Relaxed structures: SrCaPCl

Films of SrCaPCl with (110) faces were cut to different thicknesses. Each has the bulk's composition, and bare surfaces. Indices refer to the conventional cell of the ordered crystal (P4/mmm). The in-plane lattice was held at the bulk's, and all atoms relaxed.

SrCaPCl (P4/mmm), relaxed in r2SCAN (VASP):
{"group": "P4/mmm", "cell": {"a": 4.345, "c": 5.757}, "sites": [["Ca", "1a", 0, 0, 0], ["Cl", "1c", 0.5, 0.5, 0], ["P", "1b", 0, 0, 0.5], ["Sr", "1d", 0.5, 0.5, 0.5]]}

The (110) surface of SrCaPCl (P4/mmm), 6.1 Å film, relaxed in r2SCAN (VASP):
8
Lattice="5.757 0 0 0 6.1449 0 0 0 16.0303" pbc="T T F"
P 2.878 3.072 6.348
Ca 0 3.072 6.434
Cl 0 0 6.691
Sr 2.878 0 6.657
Cl 0 3.072 9.339
Sr 2.878 3.072 9.374
Ca 0 0 9.596
P 2.878 0 9.682

The (110) surface of SrCaPCl (P4/mmm), 6.1 Å film, relaxed in PBEsol (Quantum ESPRESSO):
8
Lattice="5.6935 0 0 0 6.0531 0 0 0 16.0303" pbc="T T F"
P 2.847 3.027 6.381
Ca 0 3.027 6.474
Cl 0 0 6.693
Sr 2.847 0 6.666
Cl 0 3.027 9.338
Sr 2.847 3.027 9.364
Ca 0 0 9.556
P 2.847 0 9.65

The (110) surface of SrCaPCl (P4/mmm), 9.1 Å film, relaxed in r2SCAN (VASP):
12
Lattice="5.757 0 0 0 6.1449 0 0 0 19.0605" pbc="T T F"
Ca 0 3.072 6.449
P 2.878 3.072 6.373
Sr 2.878 0 6.566
Cl 0 0 6.651
Ca 0 0 9.53
P 2.878 0 9.53
Cl 0 3.072 9.53
Sr 2.878 3.072 9.53
Cl 0 0 12.41
Sr 2.878 0 12.495
Ca 0 3.072 12.611
P 2.878 3.072 12.687

The (110) surface of SrCaPCl (P4/mmm), 9.1 Å film, relaxed in PBEsol (Quantum ESPRESSO):
12
Lattice="5.6935 0 0 0 6.0531 0 0 0 19.0605" pbc="T T F"
P 2.847 3.027 6.432
Ca 0 3.027 6.517
Sr 2.847 0 6.602
Cl 0 0 6.678
Ca 0 0 9.53
P 2.847 0 9.53
Cl 0 3.027 9.53
Sr 2.847 3.027 9.53
Cl 0 0 12.382
Sr 2.847 0 12.458
Ca 0 3.027 12.544
P 2.847 3.027 12.629

The (110) surface of SrCaPCl (P4/mmm), 12.1 Å film, relaxed in r2SCAN (VASP):
16
Lattice="5.757 0 0 0 6.1449 0 0 0 22.0908" pbc="T T F"
P 2.878 3.072 6.333
Ca 0 3.072 6.409
Sr 2.878 0 6.57
Cl 0 0 6.654
Ca 0 0 9.535
P 2.878 0 9.544
Cl 0 3.072 9.515
Sr 2.878 3.072 9.472
P 2.878 3.072 12.547
Cl 0 0 12.576
Sr 2.878 0 12.618
Ca 0 3.072 12.555
Cl 0 3.072 15.437
Sr 2.878 3.072 15.52
Ca 0 0 15.682
P 2.878 0 15.757

The (110) surface of SrCaPCl (P4/mmm), 12.1 Å film, relaxed in PBEsol (Quantum ESPRESSO):
16
Lattice="5.6935 0 0 0 6.0531 0 0 0 22.0908" pbc="T T F"
P 2.847 3.027 6.414
Ca 0 3.027 6.504
Sr 2.847 0 6.626
Cl 0 0 6.705
Cl 0 3.027 9.535
Sr 2.847 3.027 9.498
Ca 0 0 9.556
P 2.847 0 9.565
Ca 0 3.027 12.535
P 2.847 3.027 12.525
Cl 0 0 12.556
Sr 2.847 0 12.593
Cl 0 3.027 15.386
Sr 2.847 3.027 15.465
Ca 0 0 15.587
P 2.847 0 15.676

The (110) surface of SrCaPCl (P4/mmm), 15.2 Å film, relaxed in r2SCAN (VASP):
20
Lattice="5.757 0 0 0 6.1449 0 0 0 25.1211" pbc="T T F"
P 2.878 3.072 6.318
Ca 0 3.072 6.392
Sr 2.878 0 6.537
Cl 0 0 6.627
Ca 0 0 9.503
P 2.878 0 9.506
Cl 0 3.072 9.51
Sr 2.878 3.072 9.468
Cl 0 0 12.561
Sr 2.878 0 12.561
Ca 0 3.072 12.561
P 2.878 3.072 12.561
Ca 0 0 15.618
P 2.878 0 15.615
Cl 0 3.072 15.611
Sr 2.878 3.072 15.653
Cl 0 0 18.495
Sr 2.878 0 18.584
Ca 0 3.072 18.729
P 2.878 3.072 18.803

The (110) surface of SrCaPCl (P4/mmm), 15.2 Å film, relaxed in PBEsol (Quantum ESPRESSO):
20
Lattice="5.6935 0 0 0 6.0531 0 0 0 25.1211" pbc="T T F"
P 2.847 3.027 6.424
Ca 0 3.027 6.512
Sr 2.847 0 6.617
Cl 0 0 6.7
Ca 0 0 9.548
Sr 2.847 3.027 9.514
P 2.847 0 9.551
Cl 0 3.027 9.552
Cl 0 0 12.561
Sr 2.847 0 12.561
Ca 0 3.027 12.561
P 2.847 3.027 12.561
Ca 0 0 15.573
P 2.847 0 15.57
Cl 0 3.027 15.569
Sr 2.847 3.027 15.607
Cl 0 0 18.421
Sr 2.847 0 18.504
Ca 0 3.027 18.609
P 2.847 3.027 18.697
